Relaxed structures from a DFT study of a vacancy of Si in SiO2 (P3221)

They can include metastable forms and reference structures, such as a clean host or a free molecule. Learned potentials proposed many of the starting structures, and made any amorphous part.

A periodic cell (O96Si47), relaxed in HSE06:
143
Lattice="-12.2981 4.2602 0 -2.4596 -12.7805 0 7.3788 4.2602 10.8321" pbc="T T T"
Si -6.057 -10.536 0.008
Si -11.029 -2.087 0.015
Si -8.437 2.121 0.024
Si -13.435 -6.192 0.06
Si -8.621 -6.128 0.092
O -2.243 -6.447 0.362
O -4.615 -10.221 0.645
O -7.12 -5.936 0.638
O -4.539 -1.792 0.624
O -11.934 2.509 0.637
O -9.583 -1.92 0.677
O -7.001 2.283 0.713
O -12.146 -5.6 0.89
O -4.728 -6.956 0.966
O -12.06 -2.667 1.104
O -2.066 -2.446 1.133
O -7.054 -2.297 1.138
O -9.521 1.649 1.118
O -2.173 -10.899 1.21
O -4.52 1.645 1.188
O -9.637 -6.244 1.337
Si -1.246 -6.579 1.619
Si -6.088 -6.533 1.72
Si -3.634 -10.703 1.832
Si -3.526 -2.279 1.772
Si -8.487 -2.098 1.834
Si -10.912 2.077 1.81
Si -5.956 1.893 1.865
Si -11.042 -5.91 2.08
O -6.695 -7.829 2.44
O -1.181 -5.17 2.408
O -3.954 -3.703 2.39
O -1.679 0.682 2.456
O -1.72 -7.78 2.57
O -6.377 0.56 2.646
O 0.808 -3.424 2.676
O -10.652 3.362 2.741
O -11.44 -7.315 2.78
O -5.855 -5.413 2.845
O -8.778 -3.361 2.768
O -8.539 -0.815 2.796
O -3.499 -1.17 2.936
O -5.943 3.079 2.944
O -3.59 -9.584 2.994
O -10.846 -4.728 3.233
Si -0.304 -4.311 3.444
Si -4.976 -4.255 3.506
Si -7.475 -8.586 3.62
Si -2.556 -0.049 3.592
Si -9.915 4.473 3.636
Si -2.659 -8.465 3.679
Si -7.525 0.071 3.662
Si -9.576 -3.959 4.026
O -5.88 -3.021 4
O -3.607 -7.346 4.34
O -1.253 -3.35 4.305
O 1.262 1.142 4.323
O -8.385 1.274 4.286
O 0.402 -5.505 4.383
O -3.5 0.997 4.354
O -8.428 -7.652 4.492
O -3.95 3.55 4.631
O -8.727 -5.141 4.666
O -1.572 -0.751 4.655
O -1.724 -9.116 4.821
O -4.223 -4.846 4.803
O -9.061 3.74 4.796
O -6.815 -0.744 4.857
O -9.543 -2.837 5.283
Si -6.114 -2.12 5.312
Si -1.216 -2.141 5.375
Si -3.566 2.207 5.409
Si -8.445 -6.436 5.533
Si -3.664 -6.199 5.466
Si 1.285 2.289 5.45
Si -8.548 2.366 5.46
O 0.556 -5.236 5.769
O -2.202 -5.868 6.041
O 0.267 -2.006 5.961
O -4.733 -1.82 6.08
O -2.123 2.497 6.055
O 2.761 2.53 6.055
O -7.031 -6.187 6.244
O -7.12 2.626 6.153
O -7.113 -2.903 6.305
O 0.295 -6.455 6.446
O -4.647 1.808 6.534
O -2.241 -2.481 6.564
O 2.721 -2.46 6.581
O 0.343 1.759 6.638
O -4.545 -6.712 6.71
Si -8.66 -2.626 6.695
O -7.097 6.061 6.653
Si -1.197 -6.336 7.193
Si -3.691 -2.267 7.225
Si 1.245 -2.264 7.209
Si -6.088 2.012 7.228
Si -1.13 2.003 7.217
Si 3.729 2.022 7.247
Si -5.99 -6.569 7.399
O -8.554 -1.244 7.632
O -9.142 -3.762 7.721
O -1.59 -7.786 7.787
O -6.649 0.599 7.756
O -1.707 0.627 7.803
O -4.149 -3.641 7.921
O 3.215 0.635 7.861
O -3.965 4.797 8.032
O 0.736 -3.514 8.083
O 1.215 -0.996 8.197
O -1 3.138 8.346
O -1.161 -5.271 8.395
O -3.6 -1.117 8.352
O -5.933 3.072 8.435
O 3.76 3.109 8.442
O -5.939 -5.43 8.547
Si -7.688 -0.266 8.646
Si -0.01 4.257 8.94
Si 2.311 -8.538 8.986
Si 2.274 -0.065 8.963
Si -2.64 0.021 8.96
Si -5.016 4.21 9.106
Si -4.929 -4.321 9.157
Si -0.245 -4.19 9.169
O 3.619 -3.507 9.443
O 1.457 -7.338 9.636
O -3.571 1.172 9.588
O -0.98 5.293 9.68
O -5.948 5.402 9.656
O -6.786 -0.958 9.818
O 1.428 1.017 9.791
O -1.227 -3.148 9.923
O 3.213 -0.941 9.933
O -5.7 -3.226 10.019
O 1.003 3.605 10.006
O -1.667 -0.566 10.091
O 5.774 3.649 10.105
O -3.893 -4.997 10.182
O 0.673 -4.921 10.273
O -4.182 3.605 10.344
Si 3.653 -2.348 10.58
Si 1.389 2.262 10.804
Si 6.302 2.288 10.79

A periodic cell (O96Si47, charge -4), relaxed in HSE06:
143
Lattice="-12.2981 4.2602 0 -2.4596 -12.7805 0 7.3788 4.2602 10.8321" pbc="T T T"
Si -8.368 -6.263 0.001
Si -10.981 -1.93 0.001
O -11.998 2.374 0.481
O -7.07 2.469 0.541
O -4.54 -10.424 0.642
O -6.896 -6.114 0.624
O -4.565 -1.749 0.648
O -2.179 -5.871 0.719
O -9.53 -1.679 0.676
O -4.511 -7.001 1.138
O -9.518 1.752 1.063
O -4.599 1.787 1.108
O -9.382 -6.612 1.211
O -2.121 -2.456 1.215
O -11.978 -2.4 1.174
O -7.037 -2.342 1.192
Si -10.881 -5.95 1.314
O -2.134 -11.237 1.562
O -11.882 -7.16 1.706
Si -6.069 2.033 1.725
Si -10.942 2.172 1.679
Si -5.908 -6.613 1.789
Si -1.138 -6.392 1.811
Si -3.59 -2.242 1.831
Si -8.494 -2.107 1.826
Si -3.611 -10.757 1.915
O -6.543 0.665 2.423
Si 1.53 0.901 2.44
O -6.492 -7.926 2.535
O -4.102 -3.598 2.511
O -8.889 -3.493 2.53
O -10.872 3.553 2.478
O -1.575 -7.713 2.638
O 0.887 -3.303 2.624
O -10.935 -5.062 2.696
O -1.835 0.77 2.668
O -5.992 3.178 2.85
O -3.547 -9.492 2.916
O -5.872 -5.439 2.914
O -0.954 -5.202 2.905
O -3.583 -1.123 2.987
O -8.486 -0.962 2.954
Si -9.961 -4.134 3.548
Si -7.53 -8.53 3.608
Si -5.07 -4.245 3.623
Si -0.081 -4.083 3.642
Si -7.515 0.15 3.616
Si -2.602 -8.415 3.655
Si -2.744 0.019 3.741
O 1.305 1.396 3.96
O -8.459 -7.377 4.211
O -6.059 -3.126 4.237
O -8.37 1.336 4.218
O -3.571 -7.285 4.273
O -10.809 -2.966 4.26
O -1.103 -3.041 4.312
O -3.769 1.066 4.388
O -9.161 -4.923 4.703
O -6.602 -0.594 4.727
O -4.19 -4.829 4.841
O 0.827 -4.761 4.794
O -4.257 3.567 4.825
O -1.8 -9.098 4.884
O -1.812 -0.611 4.886
O -8.935 3.902 4.953
Si 1.161 2.194 5.343
Si -8.631 -6.286 5.373
Si 1.326 -6.145 5.44
Si -6.122 -1.979 5.393
Si -8.57 2.485 5.411
Si -3.7 -6.224 5.474
Si -1.244 -1.979 5.525
Si -3.752 2.206 5.535
O -4.672 -1.772 6.041
O -7.195 -6.021 6.061
O -2.282 2.427 6.129
O 2.557 2.363 6.128
O -2.27 -5.974 6.169
O -9.595 -1.652 6.225
O 0.178 -1.703 6.183
O -7.144 2.371 6.23
O 2.647 -2.525 6.411
O 0.103 1.544 6.381
O -4.753 -6.814 6.534
O 0.226 -6.715 6.472
O -7.162 -2.442 6.526
O -7.185 6.003 6.512
O -2.266 -2.591 6.594
O -4.702 1.712 6.717
Si -6.194 -6.552 7.222
Si -1.177 -6.509 7.222
Si 1.312 -2.225 7.218
Si -1.267 1.787 7.248
Si 3.666 1.9 7.2
Si -3.724 -2.32 7.254
Si -8.536 -2.218 7.324
Si -6.163 1.882 7.371
O -1.649 -7.92 7.821
O -4.262 -3.733 7.777
O -9.074 -3.65 7.836
O 0.774 -3.626 7.846
O -4.291 4.822 7.807
O -1.848 0.515 7.976
O 3.328 0.584 8.044
O -6.585 0.483 8.051
O -0.974 3.002 8.309
O 3.785 3.127 8.273
O -6.072 -5.51 8.403
O -1.003 -5.451 8.422
O -3.604 -1.206 8.376
O 1.404 -1.127 8.389
O -6.042 2.998 8.539
O 3.821 -5.447 8.553
Si 2.284 -8.569 8.963
Si -0.066 -4.288 9.037
Si -5.255 -4.202 9.027
Si -5.135 4.212 9.045
Si -0.109 4.177 8.957
Si 4.51 -4.088 9.111
O 3.501 -2.799 9.147
Si 2.395 -0.126 9.172
Si -2.802 -0.191 9.365
O 1.373 -7.428 9.647
O -6.174 -3.121 9.592
O -3.469 1.292 9.64
O -6.131 5.327 9.649
O -1.05 5.301 9.624
O -1.011 -3.231 9.776
O 1.436 1.05 9.775
O -4.153 -4.94 10.045
O 0.944 -4.916 10.134
O -1.366 -0.655 10.06
O 0.883 3.6 10.094
O 5.627 3.559 10.137
O -4.123 3.733 10.21
O 3.23 -0.755 10.376
O 4.825 -3.894 10.674
Si 3.906 -2.312 10.745
Si -1.155 6.507 10.707
Si 1.387 -6.308 10.806
O -3.706 -0.849 10.822
Si 1.363 2.249 10.823
Si 6.185 2.204 10.783

A periodic cell (O96Si47, charge -2), relaxed in HSE06:
143
Lattice="-12.2981 4.2602 0 -2.4596 -12.7805 0 7.3788 4.2602 10.8321" pbc="T T T"
Si -3.385 -6.671 0.048
Si -8.329 -6.273 0.002
Si -5.971 -2.129 0.014
Si -10.934 -1.916 0.034
O -11.986 2.42 0.428
O -4.544 -10.446 0.644
O -6.834 -6.174 0.604
O -7.118 2.589 0.573
O -2.072 -6.026 0.719
O -9.475 -1.656 0.673
O -4.562 -1.697 0.675
O -9.542 1.731 1.04
O -4.644 1.802 1.04
O -4.448 -6.966 1.228
O -9.341 -6.621 1.217
O -11.899 -2.426 1.235
O -7.016 -2.416 1.202
O -2.109 -2.381 1.219
Si -10.844 -5.966 1.302
O -2.149 -11.257 1.543
O -11.899 -7.165 1.626
Si -6.089 2.073 1.714
Si -10.962 2.173 1.654
Si -5.904 -6.629 1.83
Si -3.583 -2.222 1.84
Si -8.468 -2.129 1.834
Si -3.635 -10.8 1.933
Si -1.048 -6.451 1.889
O -4.061 -3.647 2.423
O -6.585 0.699 2.385
Si 1.54 0.899 2.423
O -8.921 -3.5 2.533
O -10.856 3.55 2.458
O -6.455 -7.947 2.563
O -1.587 -7.772 2.641
O 0.822 -3.297 2.577
O -10.949 -5.103 2.688
O -1.846 0.716 2.662
O -3.553 -9.521 2.919
O -5.867 -5.435 2.918
O -0.978 -5.229 2.929
O -5.969 3.181 2.867
O -3.608 -1.166 3.047
O -8.458 -0.983 2.96
Si -10.008 -4.137 3.536
Si -7.525 -8.521 3.63
Si -5.017 -4.246 3.58
Si -0.118 -4.066 3.625
Si -7.516 0.16 3.604
Si -2.619 -8.451 3.689
Si -2.776 0.011 3.755
O 1.328 1.393 3.94
O -8.454 -7.343 4.186
O -5.974 -3.086 4.155
O -10.919 -2.975 4.19
O -8.382 1.325 4.236
O -3.587 -7.322 4.318
O -1.181 -3.043 4.258
O -3.799 1.091 4.344
O -9.225 -4.904 4.721
O -6.584 -0.576 4.711
O -4.147 -4.827 4.809
O 0.803 -4.732 4.771
O -1.798 -9.121 4.901
O -1.85 -0.598 4.92
O -4.27 3.592 4.869
O -8.892 3.868 5.078
Si -6.095 -1.974 5.326
Si 1.188 2.176 5.337
Si -8.658 -6.269 5.359
Si 1.282 -6.146 5.371
Si -3.7 -6.219 5.488
Si -1.271 -1.992 5.482
Si -3.733 2.21 5.511
Si -8.538 2.429 5.473
O -7.217 -5.992 6.043
O -4.674 -1.736 6.036
O -2.235 2.384 6.042
O 0.195 -1.768 6.064
O -9.581 -1.703 6.065
O 2.595 2.347 6.091
O -2.276 -5.99 6.195
O -7.119 2.232 6.292
O -7.143 -2.544 6.421
O 0.151 1.536 6.403
O 0.237 -6.679 6.472
O 2.688 -2.583 6.496
O -7.164 5.98 6.523
O -4.771 -6.699 6.595
O -2.264 -2.6 6.591
O -4.624 1.705 6.735
Si -8.567 -2.337 7.139
Si 1.272 -2.282 7.145
Si -6.243 -6.486 7.224
Si -1.165 -6.52 7.236
Si -3.693 -2.209 7.235
Si -1.244 1.821 7.218
Si 3.672 1.86 7.176
Si -6.077 1.823 7.402
O -9.136 -3.733 7.704
O -1.584 -7.943 7.838
O 0.741 -3.663 7.806
O -4.309 -3.555 7.882
O -4.291 4.917 7.895
O 3.316 0.533 8.005
O -1.771 0.572 8.022
O -6.405 0.397 8.092
O -1.046 3.102 8.215
O 1.328 -1.168 8.314
O -3.547 -1.099 8.339
O 3.753 3.059 8.289
O 3.874 -5.57 8.374
O -6.195 -5.343 8.363
O -1.026 -5.47 8.45
O -5.986 2.96 8.552
Si 2.262 -8.603 8.902
Si -0.087 4.153 8.936
Si -0.072 -4.305 9.029
Si -5.265 -4.185 8.995
Si -7.213 -0.548 9.106
Si 2.43 -0.283 9.065
Si -5.132 4.206 9.086
Si -2.717 -0.141 9.369
O -6.448 -3.092 9.488
O 1.403 -7.434 9.607
O -0.95 5.333 9.645
O -6.115 -1.701 9.653
O -3.442 1.307 9.673
O -6.177 5.268 9.708
O -1 -3.232 9.769
O 3.389 -1.317 9.87
O 1.67 0.775 10.019
O 0.866 3.37 9.979
O 5.675 3.559 10.046
O -4.297 -4.919 10.078
O 0.987 -4.912 10.096
O -1.302 -0.646 10.078
O 4.434 -3.834 10.228
O -4.125 3.735 10.261
Si -1.167 6.524 10.723
Si 1.386 -6.318 10.774
O -3.649 -0.868 10.802
Si 6.183 2.22 10.764

A periodic cell (O96Si47, charge -1, net moment 1 μB), relaxed in HSE06:
143
Lattice="-12.2981 4.2602 0 -2.4596 -12.7805 0 7.3788 4.2602 10.8321" pbc="T T T"
Si -6.046 -2.074 0.015
Si -1.185 -1.998 0.049
Si -6.034 -10.501 0.06
Si -8.441 2.086 0.076
O -4.544 -10.277 0.628
O -10.167 -6.784 0.592
O -2.336 -6.203 0.65
O -12.006 2.472 0.644
O -4.618 -1.808 0.701
O -9.642 -1.685 0.711
O -7.002 2.381 0.74
O -4.944 -6.663 0.929
O -7.566 -6.129 0.93
O -2.07 -10.822 1.031
O -12.123 -2.481 1.074
O -7.16 -2.466 1.108
O -2.137 -2.505 1.241
O -9.534 1.899 1.24
Si -11.692 -6.748 1.276
O -4.518 1.783 1.273
O -13.212 -5.985 1.649
Si -3.511 -10.684 1.806
Si -6.283 -6.514 1.803
Si -1.248 -6.495 1.79
Si -8.607 -2.27 1.801
Si -11.014 2.034 1.841
Si -3.597 -2.26 1.855
Si -5.988 1.962 1.91
O -11.643 -8.047 2.287
O -9.162 -3.655 2.377
O -1.559 0.69 2.445
O -6.544 -7.931 2.519
O -11.087 -5.503 2.464
O -4.14 -3.633 2.477
O -11.468 0.626 2.474
O -6.483 0.564 2.542
O -1.73 -7.726 2.679
O -1.18 -5.233 2.782
O -6.056 -5.38 2.928
O -3.54 -9.577 2.975
O -8.44 -1.167 2.973
O 1.243 -1.155 3.045
O -3.474 -1.101 2.964
O -5.948 3.097 3.06
Si -10.215 -4.483 3.315
Si -10.024 4.249 3.549
Si -5.114 -4.262 3.59
Si -0.162 -4.279 3.567
Si -7.51 -0.037 3.633
Si -2.491 0.018 3.581
Si -7.445 -8.555 3.697
Si -2.662 -8.466 3.744
O -11.127 -3.364 4.098
O -6.055 -3.117 4.215
O -8.442 1.133 4.226
O -1.055 -3.171 4.316
O -3.444 1.113 4.269
O 1.41 1.149 4.259
O -8.29 -7.425 4.441
O -3.661 -7.434 4.494
O -9.273 -5.08 4.524
O 0.715 -5.094 4.644
O -4.173 -4.871 4.735
O -1.555 -0.632 4.719
O -9.037 3.641 4.681
O -6.643 -0.647 4.846
O -4.006 3.602 4.802
O -1.735 -9.151 4.862
Si 1.179 -6.512 5.26
Si -8.497 2.289 5.349
Si -8.559 -6.191 5.434
Si -6.124 -2.054 5.425
Si -1.127 -2.011 5.43
Si -3.524 2.218 5.432
Si 1.337 2.256 5.414
Si -3.708 -6.188 5.527
O -9.649 -2.053 5.903
O -7.028 2.561 5.96
O 2.784 2.574 6.039
O -2.23 -5.935 6.115
O -4.672 -1.846 6.067
O 0.327 -1.822 6.084
O -2.072 2.481 6.066
O -7.213 -5.688 6.212
O 0.172 -6.913 6.464
O -7.152 -2.581 6.544
O 2.824 -2.463 6.541
O -2.186 -2.409 6.577
O -4.582 1.735 6.553
O 0.389 1.702 6.601
O -7.084 6.087 6.615
O -4.74 -6.412 6.74
Si -8.63 -2.321 7.12
Si -6.037 2.095 7.145
Si -1.197 -6.508 7.213
Si 1.37 -2.291 7.212
Si -1.072 1.956 7.212
Si 3.751 2.065 7.221
Si -3.633 -2.177 7.255
Si -6.171 -6.076 7.42
O -1.636 0.589 7.81
O 3.188 0.68 7.81
O -6.665 0.783 7.829
O 3.219 -7.886 7.942
O -1.831 -7.806 7.915
O 0.92 -3.679 7.886
O -4.169 5.286 8.049
O 3.705 -5.305 8.108
O -4.064 -3.469 8.072
O -5.901 3.283 8.219
O -3.624 -0.952 8.293
O -0.947 -5.408 8.352
O 1.414 -1.169 8.362
O -1.021 3.029 8.404
O 3.798 3.149 8.416
O -6.045 -4.945 8.592
Si -7.634 0.009 8.855
Si -0.067 -4.252 9.032
Si 2.347 -0.023 8.982
Si -2.614 0.08 8.982
Si -5.083 4.405 9.029
Si 2.276 -8.508 9.087
Si -0.107 4.158 9.084
Si -4.795 -4.133 9.361
O 3.685 -3.243 9.638
O -1.005 -3.083 9.593
O -3.502 1.254 9.63
O 1.351 -7.363 9.732
O -6.138 5.39 9.738
O -3.792 -5.291 9.849
O -6.523 -0.705 9.83
O 1.397 0.996 9.769
O 3.383 -0.661 10.03
O 1.014 3.533 10.047
O -1.068 4.998 10.036
O -1.677 -0.585 10.099
O -4.181 3.707 10.168
O 0.793 -4.869 10.255
O 5.652 3.64 10.252
O -5.006 -3.17 10.614
Si 3.633 -2.075 10.747
Si -1.441 -2.041 10.758
Si -3.675 2.324 10.822

A periodic cell (O96Si47, charge -1, net moment 1 μB), relaxed in HSE06:
143
Lattice="-12.2981 4.2602 0 -2.4596 -12.7805 0 7.3788 4.2602 10.8321" pbc="T T T"
Si -6.044 -10.497 0.027
Si -13.44 -6.19 0.011
Si -8.418 2.16 0.037
Si -8.609 -6.164 0.119
O -2.243 -6.474 0.379
O -11.909 2.635 0.516
O -4.592 -10.16 0.643
O -9.546 -1.955 0.643
O -4.526 -1.832 0.605
O -7.141 -5.921 0.739
O -6.967 2.33 0.694
O -12.153 -5.585 0.839
O -4.742 -6.972 0.969
O -12.04 -2.61 1.08
O -2.025 -2.424 1.102
O -2.162 -10.903 1.173
O -7.021 -2.385 1.178
O -9.489 1.82 1.191
O -9.673 -6.303 1.33
O -4.487 1.743 1.256
Si -1.229 -6.594 1.623
Si -3.492 -2.28 1.747
Si -10.947 2.201 1.733
Si -3.614 -10.677 1.813
Si -6.069 -6.535 1.773
Si -8.472 -2.139 1.822
Si -5.953 1.938 1.872
Si -11.077 -5.919 2.051
O -3.897 -3.69 2.407
O 0.713 -3.35 2.446
O -1.682 0.707 2.414
O -6.693 -7.826 2.489
O -1.212 -5.212 2.464
O -1.657 -7.821 2.558
O -6.384 0.584 2.608
O -8.528 -0.823 2.742
O -11.541 -7.294 2.771
O -8.796 -3.385 2.763
O 1.502 -0.833 2.756
O -5.735 -5.453 2.91
O -3.489 -1.149 2.89
O -3.539 -9.589 3
O -5.974 3.099 2.983
O -10.879 -4.732 3.189
Si -0.276 -4.24 3.33
Si -4.848 -4.291 3.567
Si -2.544 -0.033 3.551
Si -7.522 0.06 3.62
Si -7.476 -8.59 3.66
Si -2.598 -8.475 3.691
Si -9.984 4.485 3.651
Si -9.62 -3.977 4.011
O -5.806 -3.113 4.097
O 0.714 -5.308 4.183
O -1.17 -3.33 4.287
O -3.48 0.993 4.347
O -8.376 1.247 4.278
O -3.526 -7.355 4.361
O 1.213 1.111 4.412
O -8.418 -7.673 4.56
O -8.785 -5.177 4.644
O -1.545 -0.74 4.59
O -3.935 3.532 4.646
O -9.079 3.707 4.738
O -1.661 -9.131 4.82
O -3.989 -4.853 4.808
O -6.79 -0.776 4.778
O 1.429 -4.572 5.015
O -9.608 -2.861 5.234
Si -6.157 -2.147 5.334
Si -1.198 -2.111 5.347
Si -3.561 2.185 5.42
Si -8.57 2.348 5.437
Si -3.451 -6.214 5.514
Si 1.296 2.29 5.505
Si -8.431 -6.42 5.557
O 0.239 -1.892 6.003
O 2.802 2.46 6.042
O -1.967 -6.018 6.058
O -2.134 2.465 6.105
O -7.147 2.632 6.14
O -6.984 -6.14 6.196
O -4.817 -1.79 6.154
O -7.238 -2.858 6.28
O -2.29 -2.457 6.47
O -4.675 1.771 6.506
O 2.698 -2.458 6.562
O -4.467 -6.658 6.697
Si -8.806 -2.589 6.674
O 0.352 1.84 6.725
O -7.049 6.083 6.717
O 0.524 -6.739 6.993
Si -3.701 -2.271 7.207
Si 1.223 -2.285 7.21
Si -6.108 2.011 7.206
Si -5.931 -6.544 7.341
Si -0.964 -6.513 7.3
Si -1.144 1.988 7.281
Si 3.749 2.007 7.267
O -8.63 -1.207 7.617
O 3.112 -8.004 7.718
O -6.688 0.611 7.742
O -1.782 -7.853 7.847
O -1.678 0.565 7.804
O -4.13 -3.663 7.876
O 3.243 0.604 7.87
O 0.655 -3.548 8.01
O -3.947 4.817 7.952
O 1.257 -1.059 8.255
O -3.564 -1.166 8.374
O -5.905 3.081 8.398
O -5.92 -5.432 8.519
O -1.24 -5.348 8.471
O -1.11 3.056 8.477
O 3.711 3.092 8.456
Si -7.736 -0.261 8.621
Si 2.236 -8.513 8.957
Si 2.299 -0.083 8.979
Si -2.609 -0.023 8.975
Si -4.969 4.22 9.049
Si -0.111 4.213 9.02
Si -4.907 -4.325 9.12
Si -0.276 -4.259 9.132
O 3.604 -3.485 9.439
O -3.557 1.131 9.579
O -5.902 5.388 9.642
O 1.431 -7.384 9.751
O -6.82 -0.968 9.778
O 1.43 1.003 9.776
O -1.079 5.221 9.815
O -1.183 -3.16 9.936
O -5.678 -3.216 9.972
O 3.244 -0.919 9.983
O 5.746 3.641 10.031
O -3.863 -4.985 10.14
O -1.648 -0.587 10.126
O 0.926 3.572 10.085
O 0.714 -4.897 10.245
O -4.107 3.6 10.261
Si 3.649 -2.352 10.596
Si 6.314 2.32 10.726
Si -3.613 2.172 10.808
Si 1.384 2.226 10.819

A periodic cell (O96Si47), relaxed in HSE06:
143
Lattice="-12.2981 4.2602 0 -2.4596 -12.7805 0 7.3788 4.2602 10.8321" pbc="T T T"
Si -6.062 -10.457 0.034
Si -11.053 -1.904 0.013
Si -1.204 -1.938 0.101
Si -8.458 2.098 0.101
O -2.257 -6.228 0.521
O -4.555 -10.233 0.601
O -4.617 -1.796 0.647
O -7.3 -6.053 0.7
O -9.635 -1.64 0.725
O -12.013 2.542 0.677
O -9.721 -7.124 0.821
O -7.017 2.339 0.767
O -4.777 -6.733 1.065
O -12.099 -2.48 1.114
O -7.152 -2.462 1.077
O -9.551 1.841 1.248
O -2.172 -11.116 1.309
Si -11.271 -6.845 1.264
O -2.148 -2.422 1.308
O -4.514 1.867 1.281
O -1.225 -10.342 1.773
Si -6.205 -6.528 1.776
Si -1.266 -6.503 1.754
Si -3.656 -2.286 1.837
Si -8.581 -2.24 1.788
Si -11.026 2.028 1.85
Si -3.732 -10.711 1.891
Si -5.985 1.969 1.934
O -11.032 -5.483 2.225
O -11.638 -8.028 2.294
O -9.127 -3.645 2.34
O -6.636 -7.923 2.444
O -4.201 -3.692 2.38
O 0.776 -3.632 2.45
O -1.849 0.69 2.453
O -1.812 -7.731 2.63
O -6.417 0.548 2.558
O -1.241 -5.24 2.748
O -6.084 -5.423 2.944
O -3.622 -9.579 3.006
O -8.397 -1.164 2.977
O -3.627 -1.203 3.029
O 1.281 -1.16 3.057
O -5.969 3.095 3.096
Si -10.154 -4.527 3.227
Si -0.177 -4.337 3.539
Si -5.13 -4.283 3.554
Si -2.64 -0.089 3.633
Si -7.459 -0.04 3.643
Si -10.003 4.244 3.571
Si -7.394 -8.594 3.696
Si -2.707 -8.46 3.746
O -11.13 -3.517 4.052
O -6.067 -3.134 4.181
O -8.38 1.148 4.22
O 1.444 1.164 4.256
O -9.235 -5.24 4.373
O -1.023 -3.272 4.386
O -3.575 0.923 4.44
O -3.688 -7.443 4.536
O 0.755 -5.219 4.509
O -8.126 -7.508 4.602
O -1.533 -0.712 4.613
O -4.155 -4.864 4.686
O -3.853 3.488 4.654
O -8.979 3.663 4.671
O -1.746 -9.167 4.825
O -6.611 -0.66 4.864
Si 1.191 -6.615 5.18
Si -8.438 2.307 5.34
Si -8.505 -6.202 5.45
Si -6.107 -2.087 5.407
Si -1.075 -2.034 5.406
Si 1.342 2.264 5.426
Si -3.718 -6.157 5.53
Si -3.511 2.156 5.464
O -9.632 -2.176 5.815
O -4.642 -1.944 6.037
O 0.386 -1.784 6.024
O -6.985 2.588 5.969
O 2.789 2.586 6.048
O -2.225 -5.925 6.089
O -2.036 2.326 6.068
O -7.223 -5.587 6.272
O 0.172 -6.959 6.385
O -7.136 -2.591 6.537
O 2.877 -2.43 6.526
O -2.12 -2.347 6.586
O 0.422 1.694 6.623
O -4.553 1.86 6.649
O -7.076 6.137 6.607
O -4.743 -6.293 6.768
Si -8.626 -2.305 7.067
Si -1.175 -6.524 7.155
Si 1.412 -2.262 7.168
Si -3.578 -2.118 7.226
Si 3.765 2.087 7.231
Si -6.022 2.196 7.199
Si -1.035 1.921 7.26
Si -6.154 -5.923 7.483
O 0.969 -3.68 7.787
O 3.239 0.694 7.841
O -1.8 -7.815 7.87
O 3.675 -5.193 7.927
O -6.625 0.893 7.931
O 3.237 -7.8 7.997
O -1.5 0.579 7.994
O -3.9 -3.37 8.158
O -3.649 -0.813 8.159
O -5.904 3.437 8.208
O -4.154 5.474 8.188
O -0.892 -5.423 8.287
O 1.43 -1.15 8.328
O -1.038 3.081 8.367
O 3.819 3.188 8.41
O -5.966 -4.742 8.629
Si -7.706 0.071 8.785
Si -0.014 -4.249 8.93
Si 2.338 0.001 8.98
Si -2.636 0.081 9.021
Si -0.122 4.207 9.046
Si 2.277 -8.467 9.1
Si -5.077 4.504 9.08
Si -4.697 -3.973 9.414
O -0.946 -3.052 9.449
O 3.607 -3.202 9.587
O 1.318 -7.343 9.738
O 1.371 1.061 9.694
O -3.495 1.276 9.663
O -6.753 -0.817 9.806
O 6.133 1.168 9.819
O -1.098 5.121 9.916
O -3.828 -5.148 10.04
O 3.295 -0.644 10.102
O 0.953 3.593 10.069
O 0.812 -4.826 10.196
O -1.913 -0.735 10.201
O -4.19 3.733 10.188
O 5.649 3.696 10.279
O -4.728 -2.866 10.652
Si -1.273 -2.118 10.719
Si 3.646 -2.073 10.744
Si 1.32 2.222 10.806
